Relaxed structures from a DFT study of these cases:
- trimethoxy(propyl)silane adsorbed on Si(100)-(2×1), with one H on each dimer atom
- the reaction Si-H* + Si(nPr)(OMe)3 → Si-OMe* + SiH(nPr)(OMe)2 (Si(nPr)(OMe)3 = trimethoxy(propyl)silane) on Si(100)-(2×1), with one H on each dimer atom
- the reaction Si(nPr)(OMe)3 → Si(nPr)(OMe)2* + OMe* (opening one of the surface's Si-Si bonds; Si(nPr)(OMe)3 = trimethoxy(propyl)silane) on Si(100)-(2×1), with one H on each dimer atom

They can include metastable forms and reference structures, such as a clean host or a free molecule. Learned potentials proposed many of the starting structures, and made any amorphous part.

A slab (C6H40O3Si57), relaxed in r2SCAN+rVV10 with the first 32 atoms held:
106
Lattice="10.8715 0 0 0 10.8715 0 0 0 32.5" pbc="T T F"
H 0.806 0.806 6.006
H 6.239 0.804 6
H 1.912 1.912 6.006
H 7.35 1.914 6
H 3.524 3.524 6.006
H 8.957 3.522 6
H 4.63 4.63 6.006
H 10.068 4.632 6
H 0.804 6.239 6
H 6.242 6.242 6.006
H 7.348 7.348 6.006
H 1.914 7.35 6
H 3.522 8.957 6
H 8.959 8.959 6.006
H 4.632 10.068 6
H 10.066 10.066 6.006
Si 0 0 6.928
Si 5.436 0 6.928
Si 2.718 2.718 6.928
Si 8.154 2.718 6.928
Si 0 5.436 6.928
Si 5.436 5.436 6.928
Si 2.718 8.154 6.928
Si 8.154 8.154 6.928
Si 4.077 1.359 8.287
Si 9.513 1.359 8.287
Si 1.359 4.077 8.287
Si 6.795 4.077 8.287
Si 4.077 6.795 8.287
Si 9.513 6.795 8.287
Si 1.359 9.513 8.287
Si 6.795 9.513 8.287
Si 8.131 0.024 9.644
Si 5.459 2.695 9.643
Si 10.849 2.741 9.645
Si 8.179 5.412 9.643
Si 2.693 5.459 9.644
Si 0.023 8.13 9.643
Si 5.413 8.177 9.644
Si 2.741 10.849 9.643
Si 1.358 1.358 10.92
Si 4.075 4.076 10.916
Si 6.798 6.795 10.916
Si 9.513 9.512 10.918
Si 6.796 1.362 11.083
Si 9.513 4.078 11.086
Si 1.355 6.793 11.084
Si 4.076 9.513 11.083
Si 2.716 2.719 12.235
Si 5.438 5.434 12.226
Si 8.155 8.153 12.235
Si 0 10.868 12.235
Si 5.436 0.003 12.481
Si 8.156 2.719 12.487
Si 10.869 5.436 12.492
Si 2.713 8.154 12.48
Si 9.592 1.282 13.726
Si 4.003 1.435 13.723
Si 1.435 4 13.732
Si 6.717 4.154 13.724
Si 4.149 6.717 13.71
Si 9.435 6.874 13.735
Si 6.872 9.443 13.721
Si 1.28 9.583 13.729
Si 2.217 0.5 14.94
Si 0.516 2.199 14.943
Si 4.929 3.225 14.943
Si 3.23 4.931 14.936
Si 7.627 5.956 14.936
Si 5.929 7.656 14.928
Si 8.662 10.365 14.945
Si 10.364 8.661 14.958
H 2.595 0.127 16.337
H 0.148 2.546 16.342
H 5.309 2.846 16.337
H 2.862 5.324 16.32
H 7.969 5.598 16.341
H 5.551 8.028 16.326
H 8.278 10.745 16.338
H 10.737 8.285 16.353
H 8.353 2.849 16.903
H 10.153 4.642 17.02
H 3.259 6.991 17.819
H 2.171 8.388 17.885
C 8.236 2.941 17.988
O 1.232 6.581 18.022
C 10.096 4.667 18.116
H 7.467 3.697 18.167
H 9.394 5.478 18.344
C 2.36 7.395 18.295
H 7.865 1.986 18.365
O 1.94 3.951 18.371
H 3.953 4.456 18.403
H 10.297 2.547 18.469
C 9.556 3.334 18.641
H 3.558 2.761 18.73
Si 0.895 5.147 18.737
C 3.244 3.79 18.905
H 2.542 7.484 19.371
H 9.429 3.391 19.727
H 3.26 3.992 19.979
O 0.992 5.32 20.367
H 0.324 7.28 20.633
H 10.019 6.011 21.039
C 0.209 6.278 21.061
H 0.54 6.3 22.099

A slab (C6H40O3Si57), relaxed in r2SCAN+rVV10 with the first 32 atoms held:
106
Lattice="10.8715 0 0 0 10.8715 0 0 0 32.5" pbc="T T F"
H 0.806 0.806 6.006
H 6.239 0.804 6
H 1.912 1.912 6.006
H 7.35 1.914 6
H 3.524 3.524 6.006
H 8.957 3.522 6
H 4.63 4.63 6.006
H 10.068 4.632 6
H 0.804 6.239 6
H 6.242 6.242 6.006
H 7.348 7.348 6.006
H 1.914 7.35 6
H 3.522 8.957 6
H 8.959 8.959 6.006
H 4.632 10.068 6
H 10.066 10.066 6.006
Si 0 0 6.928
Si 5.436 0 6.928
Si 2.718 2.718 6.928
Si 8.154 2.718 6.928
Si 0 5.436 6.928
Si 5.436 5.436 6.928
Si 2.718 8.154 6.928
Si 8.154 8.154 6.928
Si 4.077 1.359 8.287
Si 9.513 1.359 8.287
Si 1.359 4.077 8.287
Si 6.795 4.077 8.287
Si 4.077 6.795 8.287
Si 9.513 6.795 8.287
Si 1.359 9.513 8.287
Si 6.795 9.513 8.287
Si 8.13 0.024 9.644
Si 5.459 2.695 9.643
Si 10.848 2.741 9.644
Si 8.176 5.413 9.643
Si 2.695 5.46 9.643
Si 0.024 8.132 9.642
Si 5.413 8.178 9.645
Si 2.742 10.847 9.643
Si 1.36 1.357 10.917
Si 4.078 4.078 10.916
Si 6.795 6.796 10.919
Si 9.514 9.514 10.916
Si 6.791 1.358 11.084
Si 9.51 4.077 11.083
Si 1.362 6.799 11.083
Si 4.077 9.514 11.087
Si -0.001 -0.001 12.234
Si 2.721 2.715 12.229
Si 5.434 5.438 12.234
Si 8.158 8.155 12.232
Si 5.435 0.001 12.491
Si 8.149 2.716 12.483
Si 0.001 5.439 12.476
Si 2.719 8.157 12.49
Si 9.583 1.282 13.723
Si 4 1.441 13.733
Si 1.437 4.005 13.707
Si 6.714 4.15 13.724
Si 4.151 6.719 13.731
Si 9.444 6.873 13.722
Si 6.875 9.435 13.726
Si 1.281 9.592 13.731
Si 2.195 0.525 14.938
Si 0.497 2.227 14.929
Si 3.212 4.933 14.942
Si 7.657 5.935 14.934
Si 5.957 7.635 14.936
Si 8.665 10.36 14.946
Si 4.921 3.236 14.951
Si 10.37 8.657 14.954
H 2.545 0.173 16.342
H 0.126 2.608 16.326
H 5.305 2.863 16.346
H 2.802 5.308 16.319
H 8.038 5.559 16.329
H 5.612 8.004 16.336
H 10.75 8.275 16.347
H 8.286 10.739 16.34
H 5.301 10.783 16.766
H 3.583 8.927 17.076
C 5.272 0.06 17.851
H 4.485 0.79 18.056
H 6.226 0.497 18.152
H 0.255 5.628 18.183
C 3.654 8.995 18.169
O 4.376 6.165 18.273
H 5.812 8.915 18.348
H 1.825 4.814 18.351
H 5.902 4.823 18.442
H 6.414 6.52 18.43
O 1.841 6.897 18.375
H 2.832 9.656 18.466
C 4.998 9.615 18.566
C 1.22 5.66 18.691
C 5.651 5.826 18.793
Si 3.351 7.298 18.843
H 5.025 9.769 19.65
H 1.058 5.566 19.769
H 5.649 5.834 19.886
O 3.525 7.248 20.475
H 3.028 9.176 21.091
H 1.736 7.969 21.262
C 2.817 8.128 21.331
H 3.135 7.937 22.356

A slab (C6H40O3Si57), relaxed in r2SCAN+rVV10 with the first 32 atoms held:
106
Lattice="10.8715 0 0 0 10.8715 0 0 0 32.5" pbc="T T F"
H 0.806 0.806 6.006
H 6.239 0.804 6
H 1.912 1.912 6.006
H 7.35 1.914 6
H 3.524 3.524 6.006
H 8.957 3.522 6
H 4.63 4.63 6.006
H 10.068 4.632 6
H 0.804 6.239 6
H 6.242 6.242 6.006
H 7.348 7.348 6.006
H 1.914 7.35 6
H 3.522 8.957 6
H 8.959 8.959 6.006
H 4.632 10.068 6
H 10.066 10.066 6.006
Si 0 0 6.928
Si 5.436 0 6.928
Si 2.718 2.718 6.928
Si 8.154 2.718 6.928
Si 0 5.436 6.928
Si 5.436 5.436 6.928
Si 2.718 8.154 6.928
Si 8.154 8.154 6.928
Si 4.077 1.359 8.287
Si 9.513 1.359 8.287
Si 1.359 4.077 8.287
Si 6.795 4.077 8.287
Si 4.077 6.795 8.287
Si 9.513 6.795 8.287
Si 1.359 9.513 8.287
Si 6.795 9.513 8.287
Si 8.131 0.024 9.644
Si 5.461 2.694 9.643
Si 10.848 2.741 9.643
Si 8.177 5.412 9.644
Si 2.696 5.459 9.643
Si 0.023 8.132 9.644
Si 5.412 8.177 9.643
Si 2.74 10.848 9.644
Si 1.355 1.357 10.917
Si 4.08 4.076 10.916
Si 6.795 6.796 10.916
Si 9.513 9.516 10.92
Si 6.796 1.358 11.086
Si 9.511 4.074 11.083
Si 1.361 6.797 11.082
Si 4.078 9.513 11.084
Si 10.869 0.003 12.241
Si 2.719 2.714 12.225
Si 5.439 5.436 12.232
Si 8.152 8.156 12.232
Si 8.155 2.714 12.49
Si 0.001 5.435 12.477
Si 2.719 8.155 12.486
Si 5.437 10.869 12.487
Si 9.586 1.282 13.741
Si 3.998 1.433 13.72
Si 1.437 4.001 13.712
Si 6.72 4.151 13.725
Si 4.153 6.717 13.724
Si 9.44 6.872 13.716
Si 6.873 9.435 13.731
Si 1.285 9.591 13.728
Si 2.211 0.511 14.948
Si 0.515 2.217 14.94
Si 4.923 3.226 14.93
Si 3.222 4.926 14.936
Si 7.654 5.943 14.936
Si 5.947 7.638 14.941
Si 10.368 8.656 14.941
Si 8.662 10.355 14.957
H 2.574 0.148 16.348
H 0.166 2.613 16.336
H 5.298 2.837 16.313
H 2.833 5.297 16.33
H 8.046 5.582 16.332
H 5.575 7.995 16.34
H 10.746 8.269 16.334
H 8.281 10.708 16.354
H 5.391 10.747 16.606
H 8.479 3.26 17.198
C 5.219 10.456 17.649
H 9.154 1.701 17.705
H 4.389 9.748 17.685
O 7.108 1.836 17.786
H 6.37 4.653 17.839
C 8.381 2.443 17.919
H 6.123 9.958 18.014
H 4.348 6.084 18.224
H 4.192 3.504 18.346
O 4.874 0.711 18.436
C 5.915 4.717 18.833
H 5.815 6.89 18.786
Si 5.914 1.874 18.912
H 8.546 2.839 18.926
C 5.159 6.033 18.956
C 5.022 3.491 19.061
H 6.746 4.707 19.547
H 8.116 0.258 19.944
H 4.715 6.138 19.949
H 4.568 3.542 20.057
O 6.567 1.585 20.385
C 7.307 0.407 20.668
H 6.658 10.397 20.656
H 7.743 0.507 21.661

A slab (C6H40O3Si57), relaxed in r2SCAN+rVV10 with the first 32 atoms held:
106
Lattice="10.8715 0 0 0 10.8715 0 0 0 32.5" pbc="T T F"
H 0.806 0.806 6.006
H 6.239 0.804 6
H 1.912 1.912 6.006
H 7.35 1.914 6
H 3.524 3.524 6.006
H 8.957 3.522 6
H 4.63 4.63 6.006
H 10.068 4.632 6
H 0.804 6.239 6
H 6.242 6.242 6.006
H 7.348 7.348 6.006
H 1.914 7.35 6
H 3.522 8.957 6
H 8.959 8.959 6.006
H 4.632 10.068 6
H 10.066 10.066 6.006
Si 0 0 6.928
Si 5.436 0 6.928
Si 2.718 2.718 6.928
Si 8.154 2.718 6.928
Si 0 5.436 6.928
Si 5.436 5.436 6.928
Si 2.718 8.154 6.928
Si 8.154 8.154 6.928
Si 4.077 1.359 8.287
Si 9.513 1.359 8.287
Si 1.359 4.077 8.287
Si 6.795 4.077 8.287
Si 4.077 6.795 8.287
Si 9.513 6.795 8.287
Si 1.359 9.513 8.287
Si 6.795 9.513 8.287
Si 8.131 0.024 9.643
Si 5.459 2.696 9.644
Si 10.848 2.742 9.644
Si 8.177 5.413 9.645
Si 2.695 5.458 9.643
Si 0.024 8.129 9.643
Si 5.413 8.177 9.643
Si 2.741 10.849 9.644
Si 1.359 1.361 10.917
Si 4.077 4.077 10.918
Si 6.794 6.794 10.919
Si 9.512 9.512 10.916
Si 6.798 1.362 11.083
Si 9.514 4.078 11.086
Si 1.357 6.791 11.084
Si 4.077 9.512 11.083
Si 0 0 12.228
Si 2.718 2.72 12.235
Si 5.434 5.436 12.235
Si 8.154 8.153 12.232
Si 5.439 0.002 12.479
Si 8.156 2.72 12.488
Si 0 5.433 12.491
Si 2.717 8.149 12.48
Si 9.59 1.28 13.725
Si 4.007 1.436 13.72
Si 1.439 4 13.734
Si 6.719 4.155 13.729
Si 4.146 6.715 13.727
Si 9.437 6.874 13.728
Si 6.873 9.442 13.721
Si 1.281 9.583 13.714
Si 2.222 0.493 14.929
Si 0.522 2.191 14.934
Si 4.929 3.224 14.945
Si 7.635 5.958 14.938
Si 5.935 7.657 14.934
Si 10.366 8.664 14.941
Si 8.663 10.363 14.944
Si 3.226 4.927 14.958
H 2.597 0.119 16.327
H 0.164 2.534 16.337
H 5.31 2.84 16.338
H 7.985 5.602 16.343
H 5.565 8.032 16.334
H 10.742 8.293 16.329
H 8.281 10.742 16.338
H 2.853 5.3 16.353
H 8.33 3.063 16.9
H 10.158 4.869 16.988
H 2.953 7.848 17.565
H 1.495 8.796 17.932
C 8.46 2.921 17.977
O 1.301 6.727 17.983
H 9.199 2.128 18.112
C 10.241 4.739 18.074
H 0.159 3.991 18.213
C 2.066 7.902 18.199
H 7.509 2.571 18.385
H 8.139 4.975 18.516
C 8.917 4.215 18.641
O 9.746 7.569 18.615
Si 10.809 6.347 18.791
H 2.381 7.983 19.244
H 7.803 7.299 19.29
H 8.429 8.958 19.319
C 8.686 7.913 19.492
H 9.014 4.06 19.721
O 0.196 6.236 20.409
H 2.042 5.273 20.511
H 8.979 7.783 20.536
H 0.628 4.239 20.814
C 1.044 5.241 20.961
H 1.137 5.426 22.031

A slab (C6H40O3Si57), relaxed in r2SCAN+rVV10 with the first 32 atoms held:
106
Lattice="10.8715 0 0 0 10.8715 0 0 0 32.5" pbc="T T F"
H 0.806 0.806 6.006
H 6.239 0.804 6
H 1.912 1.912 6.006
H 7.35 1.914 6
H 3.524 3.524 6.006
H 8.957 3.522 6
H 4.63 4.63 6.006
H 10.068 4.632 6
H 0.804 6.239 6
H 6.242 6.242 6.006
H 7.348 7.348 6.006
H 1.914 7.35 6
H 3.522 8.957 6
H 8.959 8.959 6.006
H 4.632 10.068 6
H 10.066 10.066 6.006
Si 0 0 6.928
Si 5.436 0 6.928
Si 2.718 2.718 6.928
Si 8.154 2.718 6.928
Si 0 5.436 6.928
Si 5.436 5.436 6.928
Si 2.718 8.154 6.928
Si 8.154 8.154 6.928
Si 4.077 1.359 8.287
Si 9.513 1.359 8.287
Si 1.359 4.077 8.287
Si 6.795 4.077 8.287
Si 4.077 6.795 8.287
Si 9.513 6.795 8.287
Si 1.359 9.513 8.287
Si 6.795 9.513 8.287
Si 8.131 0.022 9.643
Si 5.458 2.694 9.644
Si 10.849 2.743 9.644
Si 8.178 5.413 9.644
Si 2.692 5.46 9.642
Si 0.024 8.13 9.644
Si 5.414 8.178 9.644
Si 2.742 10.849 9.644
Si 1.36 1.361 10.918
Si 4.072 4.076 10.914
Si 6.798 6.797 10.918
Si 9.513 9.511 10.918
Si 6.795 1.356 11.083
Si 9.515 4.079 11.086
Si 1.359 6.794 11.087
Si 4.077 9.513 11.085
Si 0.001 0 12.228
Si 2.716 2.72 12.238
Si 5.432 5.436 12.222
Si 8.159 8.151 12.24
Si 8.154 2.716 12.478
Si 0.001 5.437 12.494
Si 2.717 8.155 12.486
Si 5.436 10.87 12.487
Si 9.591 1.283 13.718
Si 4 1.436 13.727
Si 1.435 4 13.737
Si 6.715 4.154 13.706
Si 4.158 6.719 13.72
Si 9.439 6.873 13.741
Si 6.873 9.434 13.728
Si 1.277 9.589 13.723
Si 2.21 0.504 14.942
Si 0.504 2.205 14.949
Si 4.935 3.227 14.939
Si 3.234 4.932 14.942
Si 7.645 5.927 14.937
Si 5.948 7.64 14.945
Si 8.661 10.372 14.943
Si 10.365 8.668 14.959
H 2.589 0.121 16.335
H 0.113 2.564 16.343
H 5.323 2.849 16.332
H 2.87 5.327 16.336
H 8.017 5.481 16.304
H 5.553 8.027 16.332
H 8.276 10.776 16.327
H 10.762 8.317 16.352
H 10.788 5.435 16.512
C 0.122 5.375 17.588
H 0.916 4.644 17.75
H 0.469 6.358 17.919
O 8.717 7.297 18.131
H 7.311 8.811 18.118
H 7.042 4.34 18.224
H 5.902 6.572 18.195
H 4.478 4.502 18.316
O 9.836 4.949 18.283
H 8.991 9.316 18.383
C 8.249 8.547 18.613
Si 8.733 5.906 19.006
C 7.109 5.019 19.081
H 3.714 5.861 19.147
C 5.89 5.949 19.095
C 4.573 5.186 19.164
H 8.084 8.53 19.695
H 5.957 6.639 19.944
H 7.106 4.384 19.975
H 4.515 4.588 20.077
H 10.578 7.759 20.313
O 9.135 6.267 20.553
H 0.331 6.139 20.705
C 10.387 6.846 20.888
H 10.375 7.099 21.948

A slab (C6H40O3Si57), relaxed in r2SCAN+rVV10 with the first 32 atoms held:
106
Lattice="10.8715 0 0 0 10.8715 0 0 0 32.5" pbc="T T F"
H 0.806 0.806 6.006
H 6.239 0.804 6
H 1.912 1.912 6.006
H 7.35 1.914 6
H 3.524 3.524 6.006
H 8.957 3.522 6
H 4.63 4.63 6.006
H 10.068 4.632 6
H 0.804 6.239 6
H 6.242 6.242 6.006
H 7.348 7.348 6.006
H 1.914 7.35 6
H 3.522 8.957 6
H 8.959 8.959 6.006
H 4.632 10.068 6
H 10.066 10.066 6.006
Si 0 0 6.928
Si 5.436 0 6.928
Si 2.718 2.718 6.928
Si 8.154 2.718 6.928
Si 0 5.436 6.928
Si 5.436 5.436 6.928
Si 2.718 8.154 6.928
Si 8.154 8.154 6.928
Si 4.077 1.359 8.287
Si 9.513 1.359 8.287
Si 1.359 4.077 8.287
Si 6.795 4.077 8.287
Si 4.077 6.795 8.287
Si 9.513 6.795 8.287
Si 1.359 9.513 8.287
Si 6.795 9.513 8.287
Si 8.131 0.023 9.644
Si 5.458 2.696 9.643
Si 10.849 2.741 9.644
Si 8.176 5.414 9.643
Si 2.695 5.461 9.644
Si 0.025 8.131 9.643
Si 5.411 8.177 9.644
Si 2.741 10.847 9.644
Si 1.358 1.356 10.917
Si 4.078 4.079 10.918
Si 6.793 6.794 10.918
Si 9.516 9.514 10.917
Si 6.792 1.358 11.081
Si 9.514 4.08 11.082
Si 1.363 6.8 11.086
Si 4.072 9.509 11.086
Si 2.719 2.717 12.228
Si 5.432 5.44 12.239
Si 8.156 8.154 12.228
Si 0.003 10.868 12.238
Si 8.153 2.719 12.476
Si 0.004 5.441 12.481
Si 2.717 8.155 12.5
Si 5.431 10.869 12.481
Si 9.584 1.287 13.718
Si 3.997 1.432 13.722
Si 1.438 4.004 13.716
Si 6.722 4.15 13.72
Si 4.153 6.719 13.744
Si 9.441 6.875 13.722
Si 6.869 9.434 13.715
Si 1.281 9.591 13.743
Si 2.2 0.523 14.945
Si 0.499 2.222 14.932
Si 4.934 3.218 14.935
Si 3.231 4.914 14.941
Si 7.655 5.937 14.934
Si 5.96 7.641 14.939
Si 10.35 8.671 14.947
Si 8.65 10.372 14.932
H 2.56 0.183 16.348
H 0.123 2.603 16.329
H 5.31 2.84 16.334
H 2.856 5.25 16.339
H 8.032 5.563 16.333
H 5.625 8.015 16.338
H 10.691 8.31 16.35
H 8.268 10.749 16.328
H 4.907 10.607 17.142
H 0.378 5.914 17.156
O 1.854 7.263 17.566
O 3.643 9.058 17.554
C 0.911 6.308 18.023
C 4.606 9.998 17.997
H 5.358 6.646 18.176
H 4.109 5.435 18.285
H 5.495 9.497 18.394
H 1.404 5.474 18.533
H 0.144 9.486 18.514
H 1.401 10.737 18.464
Si 2.785 8.131 18.592
H 0.184 6.759 18.707
H 4.199 10.659 18.77
C 4.74 6.094 18.892
C 0.924 9.984 19.099
H 6.245 4.557 19.211
O 1.873 9.048 19.594
C 3.855 7.073 19.673
C 5.635 5.252 19.792
H 0.464 10.481 19.954
H 4.477 7.727 20.297
H 6.309 5.885 20.375
H 3.218 6.526 20.379
H 5.04 4.668 20.498

A slab (CH26OSi56), relaxed in r2SCAN+rVV10 with the first 32 atoms held:
84
Lattice="10.8715 0 0 0 10.8715 0 0 0 32.5" pbc="T T F"
H 0.806 0.806 6.006
H 6.239 0.804 6
H 1.912 1.912 6.006
H 7.35 1.914 6
H 3.524 3.524 6.006
H 8.957 3.522 6
H 4.63 4.63 6.006
H 10.068 4.632 6
H 0.804 6.239 6
H 6.242 6.242 6.006
H 7.348 7.348 6.006
H 1.914 7.35 6
H 3.522 8.957 6
H 8.959 8.959 6.006
H 4.632 10.068 6
H 10.066 10.066 6.006
Si 0 0 6.928
Si 5.436 0 6.928
Si 2.718 2.718 6.928
Si 8.154 2.718 6.928
Si 0 5.436 6.928
Si 5.436 5.436 6.928
Si 2.718 8.154 6.928
Si 8.154 8.154 6.928
Si 4.077 1.359 8.287
Si 9.513 1.359 8.287
Si 1.359 4.077 8.287
Si 6.795 4.077 8.287
Si 4.077 6.795 8.287
Si 9.513 6.795 8.287
Si 1.359 9.513 8.287
Si 6.795 9.513 8.287
Si 8.13 0.024 9.645
Si 5.459 2.695 9.644
Si 10.848 2.74 9.644
Si 8.176 5.415 9.643
Si 2.695 5.459 9.644
Si 0.024 8.13 9.644
Si 5.414 8.178 9.644
Si 2.739 10.85 9.643
Si 1.357 1.357 10.92
Si 4.077 4.077 10.918
Si 6.797 6.798 10.92
Si 9.514 9.512 10.917
Si 6.794 1.36 11.085
Si 9.509 4.076 11.081
Si 1.36 6.794 11.084
Si 4.078 9.517 11.081
Si 2.718 2.716 12.234
Si 5.437 5.436 12.234
Si 8.159 8.155 12.238
Si 10.87 10.867 12.238
Si 5.436 0 12.485
Si 8.154 2.718 12.485
Si 10.87 5.43 12.479
Si 2.724 8.156 12.479
Si 9.583 1.28 13.729
Si 4 1.436 13.729
Si 1.431 3.997 13.722
Si 6.718 4.154 13.729
Si 4.157 6.723 13.722
Si 9.441 6.863 13.724
Si 6.874 9.443 13.728
Si 1.291 9.584 13.724
Si 2.21 0.506 14.946
Si 0.505 2.208 14.944
Si 4.913 3.24 14.942
Si 3.214 4.94 14.935
Si 7.648 5.944 14.946
Si 5.946 7.649 14.944
Si 10.392 8.633 14.947
Si 8.694 10.331 14.954
H 2.589 0.128 16.34
H 0.13 2.589 16.338
H 5.266 2.888 16.35
H 2.839 5.315 16.331
H 8.025 5.565 16.34
H 5.566 8.024 16.338
H 10.764 8.261 16.343
H 6.361 0.5 16.389
H 7.605 1.773 16.368
O 8.327 10.696 16.525
C 7.333 0.802 16.799
H 7.245 0.906 17.88

A molecule (C5H14O2Si), relaxed in r2SCAN+rVV10:
22
C5H14O2Si
H 2.09 -0.652 -0.765
Si 1.033 -0.05 0.085
C -2.508 -1.805 -1.408
C -1.193 -1.038 -1.378
C -0.573 -0.978 0.022
H -2.934 -1.836 -2.413
H -2.366 -2.834 -1.072
H -3.243 -1.342 -0.746
H -0.485 -1.502 -2.073
H -1.352 -0.022 -1.753
H -1.274 -0.514 0.726
H -0.403 -1.991 0.403
C 2.699 0.573 2.086
O 1.488 -0.033 1.66
H 3.568 0.033 1.697
H 2.729 0.544 3.175
H 2.76 1.615 1.758
C -0.047 2.398 0.025
O 0.892 1.476 -0.506
H -1.075 2.076 -0.172
H 0.079 2.52 1.105
H 0.113 3.361 -0.458

A slab (C6H40O3Si57), relaxed in r2SCAN+rVV10 with the first 32 atoms held:
106
Lattice="10.8715 0 0 0 10.8715 0 0 0 32.5" pbc="T T F"
H 0.806 0.806 6.005
H 6.239 0.804 6
H 1.912 1.912 6.005
H 7.35 1.914 6
H 3.524 3.524 6.005
H 8.957 3.522 6
H 4.63 4.63 6.005
H 10.068 4.632 6
H 0.804 6.239 6
H 6.242 6.242 6.005
H 7.348 7.348 6.005
H 1.914 7.35 6
H 3.522 8.957 6
H 8.959 8.959 6.005
H 4.632 10.068 6
H 10.066 10.066 6.005
Si 0 0 6.928
Si 5.436 0 6.928
Si 2.718 2.718 6.928
Si 8.154 2.718 6.928
Si 0 5.436 6.928
Si 5.436 5.436 6.928
Si 2.718 8.154 6.928
Si 8.154 8.154 6.928
Si 4.077 1.359 8.287
Si 9.513 1.359 8.287
Si 1.359 4.077 8.287
Si 6.795 4.077 8.287
Si 4.077 6.795 8.287
Si 9.513 6.795 8.287
Si 1.359 9.513 8.287
Si 6.795 9.513 8.287
Si 2.73 0.002 9.643
Si 8.132 0.024 9.639
Si 5.46 2.696 9.646
Si 10.863 2.737 9.645
Si 8.158 5.42 9.647
Si 2.693 5.458 9.647
Si 0.03 8.123 9.644
Si 5.42 8.159 9.639
Si 4.074 4.075 10.925
Si 9.517 9.511 10.903
Si 1.382 1.394 10.965
Si 9.514 4.079 11.049
Si 6.764 6.769 10.962
Si 4.075 9.513 11.027
Si 6.802 1.362 11.079
Si 1.359 6.784 11.094
Si 0.001 0.003 12.223
Si 8.162 8.146 12.217
Si 2.758 2.757 12.315
Si 5.385 5.403 12.307
Si 2.737 8.179 12.441
Si 5.434 10.84 12.428
Si 8.181 2.729 12.462
Si 10.856 5.403 12.476
Si 9.597 1.283 13.719
Si 4.037 1.373 13.716
Si 6.753 4.14 13.737
Si 4.122 6.771 13.748
Si 9.44 6.866 13.712
Si 6.884 9.446 13.685
Si 1.28 9.573 13.693
Si 1.42 4.02 13.787
Si 2.223 0.458 14.926
Si 7.639 5.973 14.937
H 1.411 6.715 14.925
Si 5.944 7.689 14.921
Si 10.364 8.66 14.924
Si 8.665 10.361 14.922
Si 0.525 2.173 14.955
Si 5.531 2.618 15.036
Si 2.501 5.686 15.07
H 6.507 1.623 15.59
H 2.576 0.036 16.315
O 4.791 3.361 16.317
H 8.009 5.632 16.34
H 5.594 8.124 16.304
H 10.733 8.31 16.327
H 8.287 10.721 16.321
H 0.148 2.491 16.366
H 10.542 4.949 16.67
H 3.116 2.452 17.135
H 5.549 5.601 17.178
H 4.627 1.542 17.341
C 4.19 2.546 17.323
Si 2.539 5.85 17.431
O 2.365 7.487 17.514
C 10.602 5.186 17.739
H 10.37 6.254 17.816
H 8.551 4.563 18.143
H 1.371 3.849 18.177
C 5.164 5.85 18.17
H 4.335 3.027 18.288
C 1.146 4.92 18.252
O 3.834 5.388 18.324
H 5.228 6.931 18.32
H 9.76 3.302 18.395
C 9.564 4.372 18.502
H 2.398 9.229 18.58
C 2.195 8.171 18.748
H 5.783 5.35 18.917
H 1.167 8.065 19.11
H 1.206 5.152 19.324
H 2.879 7.795 19.515
H 9.596 4.609 19.568
